Relaxed structures from a DFT study of CH2C(O)CHC(CH2)O adsorbed on Ni(111)

They can include metastable forms and reference structures, such as a clean host or a free molecule. Learned potentials proposed many of the starting structures, and made any amorphous part.

A slab (C5H5Ni64O2, net moment 39.2 μB), relaxed in rev-vdW-DF2 with the first 32 atoms held:
76
Lattice="9.8909 0 0 -4.9455 8.5658 0 0 0 22.5" pbc="T T F"
Ni 0 0 6
Ni 2.473 0 6
Ni 4.946 0 6
Ni 7.418 0 6
Ni -1.236 2.141 6
Ni 1.236 2.141 6
Ni 3.709 2.141 6
Ni 6.182 2.141 6
Ni -2.473 4.283 6
Ni 0 4.283 6
Ni 2.473 4.283 6
Ni 4.946 4.283 6
Ni -3.709 6.424 6
Ni -1.236 6.424 6
Ni 1.236 6.424 6
Ni 3.709 6.424 6
Ni 0 1.428 8.019
Ni 2.473 1.428 8.019
Ni 4.946 1.428 8.019
Ni 7.418 1.428 8.019
Ni -1.236 3.569 8.019
Ni 1.236 3.569 8.019
Ni 3.709 3.569 8.019
Ni 6.182 3.569 8.019
Ni -2.473 5.71 8.019
Ni 0 5.71 8.019
Ni 2.473 5.71 8.019
Ni 4.946 5.71 8.019
Ni -3.709 7.852 8.019
Ni -1.236 7.852 8.019
Ni 1.236 7.852 8.019
Ni 3.709 7.852 8.019
Ni 1.251 0.718 10.039
Ni 6.169 0.702 10.035
Ni 8.655 0.711 10.017
Ni 0.017 2.843 10.039
Ni 4.942 2.846 10.031
Ni 7.426 2.85 10.02
Ni -1.226 5.007 10.046
Ni 1.24 4.993 10.021
Ni 3.711 4.988 10.02
Ni 6.194 4.996 10.014
Ni -2.452 7.142 10.049
Ni 2.473 7.136 10.018
Ni 4.959 7.137 10.014
Ni 3.716 0.719 10.067
Ni 2.471 2.836 10.057
Ni -0.012 7.142 10.058
Ni 6.215 2.146 12.006
Ni 8.644 2.136 12.02
Ni 0.009 4.263 12.007
Ni 2.48 4.313 12.011
Ni 4.972 4.309 12
Ni 7.415 4.265 12.011
Ni 1.27 6.407 12.003
Ni 3.715 6.424 12.015
Ni 6.162 6.408 12.004
Ni 4.914 8.541 11.99
Ni 2.484 8.56 12.015
Ni 2.442 -0.001 12.055
Ni 4.997 0.009 12.129
Ni 3.753 2.212 12.08
Ni -1.233 6.372 12.141
Ni 1.175 2.131 12.166
C 2.542 0.124 14.046
O 3.43 2.37 13.967
O -1.214 6.643 14.03
C -1.127 7.964 14.048
C 5.125 0.005 14.136
C 2.383 1.58 14.065
C 1.066 2.161 14.181
H 5.192 1.025 14.518
H 1.037 3.194 14.543
H 0.958 7.88 14.479
H -3.237 8.103 14.45
H 0.264 1.522 14.563

A slab (C5H5Ni64O2, net moment 39.2 μB), relaxed in rev-vdW-DF2 with the first 32 atoms held:
76
Lattice="9.8909 0 0 -4.9455 8.5658 0 0 0 22.5" pbc="T T F"
Ni 0 0 6
Ni 2.473 0 6
Ni 4.946 0 6
Ni 7.418 0 6
Ni -1.236 2.141 6
Ni 1.236 2.141 6
Ni 3.709 2.141 6
Ni 6.182 2.141 6
Ni -2.473 4.283 6
Ni 0 4.283 6
Ni 2.473 4.283 6
Ni 4.946 4.283 6
Ni -3.709 6.424 6
Ni -1.236 6.424 6
Ni 1.236 6.424 6
Ni 3.709 6.424 6
Ni 0 1.428 8.019
Ni 2.473 1.428 8.019
Ni 4.946 1.428 8.019
Ni 7.418 1.428 8.019
Ni -1.236 3.569 8.019
Ni 1.236 3.569 8.019
Ni 3.709 3.569 8.019
Ni 6.182 3.569 8.019
Ni -2.473 5.71 8.019
Ni 0 5.71 8.019
Ni 2.473 5.71 8.019
Ni 4.946 5.71 8.019
Ni -3.709 7.852 8.019
Ni -1.236 7.852 8.019
Ni 1.236 7.852 8.019
Ni 3.709 7.852 8.019
Ni 3.717 0.706 10.03
Ni 6.174 0.726 10.037
Ni 8.661 0.707 10.021
Ni 4.951 2.846 10.03
Ni 7.416 2.841 10.031
Ni 0.003 2.859 10.024
Ni 2.473 2.857 10.019
Ni -1.226 4.995 10.023
Ni 1.244 5.021 10.04
Ni 6.188 4.987 10.018
Ni -2.455 7.135 10.017
Ni 2.479 7.139 10.041
Ni 4.951 7.14 10.035
Ni 1.217 0.7 10.063
Ni 3.722 5.009 10.054
Ni 0.026 7.154 10.071
Ni 7.404 0.045 11.984
Ni 1.236 2.142 12.026
Ni -1.185 2.162 11.996
Ni 3.66 2.15 12
Ni -2.427 4.294 12.014
Ni 0.023 4.287 12.023
Ni 2.472 4.271 12.009
Ni 4.965 4.266 12.025
Ni -3.64 6.391 11.995
Ni -1.218 6.406 12.017
Ni -2.493 8.552 12.01
Ni 4.875 0.003 12.101
Ni 6.186 2.216 12.13
Ni 3.796 6.372 12.07
Ni -4.918 8.536 12.144
Ni 1.266 6.416 12.162
O 4.046 7.519 13.701
O 4.972 0.573 13.949
C 7.398 0.716 13.93
C 2.742 7.866 13.887
C 6.06 1.322 14.01
C 5.955 2.755 14.106
C 1.784 6.786 14.068
H 8.244 1.357 14.215
H 4.98 3.144 14.414
H 6.814 3.313 14.489
H 2.247 5.874 14.465
H 0.841 7.067 14.546

A slab (C5H5Ni64O2, net moment 39.3 μB), relaxed in rev-vdW-DF2 with the first 32 atoms held:
76
Lattice="9.8909 0 0 -4.9455 8.5658 0 0 0 22.5" pbc="T T F"
Ni 0 0 6
Ni 2.473 0 6
Ni 4.946 0 6
Ni 7.418 0 6
Ni -1.236 2.141 6
Ni 1.236 2.141 6
Ni 3.709 2.141 6
Ni 6.182 2.141 6
Ni -2.473 4.283 6
Ni 0 4.283 6
Ni 2.473 4.283 6
Ni 4.946 4.283 6
Ni -3.709 6.424 6
Ni -1.236 6.424 6
Ni 1.236 6.424 6
Ni 3.709 6.424 6
Ni 0 1.428 8.019
Ni 2.473 1.428 8.019
Ni 4.946 1.428 8.019
Ni 7.418 1.428 8.019
Ni -1.236 3.569 8.019
Ni 1.236 3.569 8.019
Ni 3.709 3.569 8.019
Ni 6.182 3.569 8.019
Ni -2.473 5.71 8.019
Ni 0 5.71 8.019
Ni 2.473 5.71 8.019
Ni 4.946 5.71 8.019
Ni -3.709 7.852 8.019
Ni -1.236 7.852 8.019
Ni 1.236 7.852 8.019
Ni 3.709 7.852 8.019
Ni 3.719 0.718 10.036
Ni 6.193 0.697 10.036
Ni 8.64 0.69 10.046
Ni 0.003 2.847 10.037
Ni 2.472 2.847 10.024
Ni 4.943 2.85 10.024
Ni 7.418 2.849 10.014
Ni -1.21 4.984 10.045
Ni 1.252 4.985 10.047
Ni 3.718 5.01 10.021
Ni 6.186 4.995 10.02
Ni -2.457 7.143 10.014
Ni 0.028 7.123 10.038
Ni 4.951 7.14 10.023
Ni 1.237 0.737 10.061
Ni 2.483 7.13 10.065
Ni 0.016 0.005 12.009
Ni 3.722 2.114 12.048
Ni 6.178 2.129 12.013
Ni 8.596 2.103 11.994
Ni 2.575 4.251 12.006
Ni 5.003 4.263 12.013
Ni 7.403 4.272 12.009
Ni -3.655 6.425 12.003
Ni -1.246 6.427 12.004
Ni -2.471 8.563 12.026
Ni -0.023 8.563 12.012
Ni 1.192 2.128 12.13
Ni -0.076 4.248 12.078
Ni 1.237 6.385 12.097
Ni 3.814 6.436 12.058
Ni 7.355 0.001 12.182
O 0.775 3.469 13.695
C 3.143 3.716 13.929
C 1.831 4.307 13.876
C 1.488 5.734 14.017
O 3.76 6.516 13.985
C 2.482 6.801 14.059
C 2.085 8.201 14.141
H 3.142 2.649 14.202
H 3.952 4.312 14.355
H 0.506 5.926 14.466
H 1.063 8.395 14.49
H 7.784 0.288 14.6

A slab (C5H5Ni64O2, net moment 39.6 μB), relaxed in rev-vdW-DF2 with the first 32 atoms held:
76
Lattice="9.8909 0 0 -4.9455 8.5658 0 0 0 22.5" pbc="T T F"
Ni 0 0 6
Ni 2.473 0 6
Ni 4.946 0 6
Ni 7.418 0 6
Ni -1.236 2.141 6
Ni 1.236 2.141 6
Ni 3.709 2.141 6
Ni 6.182 2.141 6
Ni -2.473 4.283 6
Ni 0 4.283 6
Ni 2.473 4.283 6
Ni 4.946 4.283 6
Ni -3.709 6.424 6
Ni -1.236 6.424 6
Ni 1.236 6.424 6
Ni 3.709 6.424 6
Ni 0 1.428 8.019
Ni 2.473 1.428 8.019
Ni 4.946 1.428 8.019
Ni 7.418 1.428 8.019
Ni -1.236 3.569 8.019
Ni 1.236 3.569 8.019
Ni 3.709 3.569 8.019
Ni 6.182 3.569 8.019
Ni -2.473 5.71 8.019
Ni 0 5.71 8.019
Ni 2.473 5.71 8.019
Ni 4.946 5.71 8.019
Ni -3.709 7.852 8.019
Ni -1.236 7.852 8.019
Ni 1.236 7.852 8.019
Ni 3.709 7.852 8.019
Ni 1.233 0.711 10.02
Ni 8.661 0.715 9.997
Ni 7.411 2.843 10.011
Ni 0.012 2.863 10.004
Ni 2.497 2.851 10.038
Ni -1.232 4.99 10.011
Ni 6.171 4.976 10.036
Ni -2.475 7.126 10.011
Ni 2.48 7.127 10.033
Ni 4.941 7.129 10.031
Ni 3.731 0.701 10.056
Ni 6.189 0.701 10.056
Ni 4.955 2.846 10.063
Ni 1.249 5.022 10.054
Ni 3.736 4.991 10.08
Ni 0.008 7.156 10.068
Ni 1.211 2.141 12.004
Ni -1.183 2.172 11.973
Ni -2.451 4.284 11.997
Ni 0 4.271 12.015
Ni 2.459 4.276 12.016
Ni -1.294 6.371 11.996
Ni 6.176 6.389 12.016
Ni -2.549 8.515 11.986
Ni -4.918 8.557 12.034
Ni 2.57 8.565 12.008
Ni 3.617 2.123 12.062
Ni 6.262 2.134 12.074
Ni 1.202 6.388 12.112
Ni 3.733 6.397 12.078
Ni 4.983 4.245 12.201
Ni -0.131 8.507 12.178
O 4.322 1.336 13.705
O 0.914 7.595 13.708
C 5.461 2.014 13.938
C 3.297 7.862 13.862
C 1.958 8.428 13.877
C 6.716 1.309 14.014
C 5.375 3.47 14.057
H 3.339 6.798 14.161
H 4.095 8.461 14.319
H 7.567 1.857 14.429
H 4.421 3.811 14.489
H 6.25 3.947 14.515
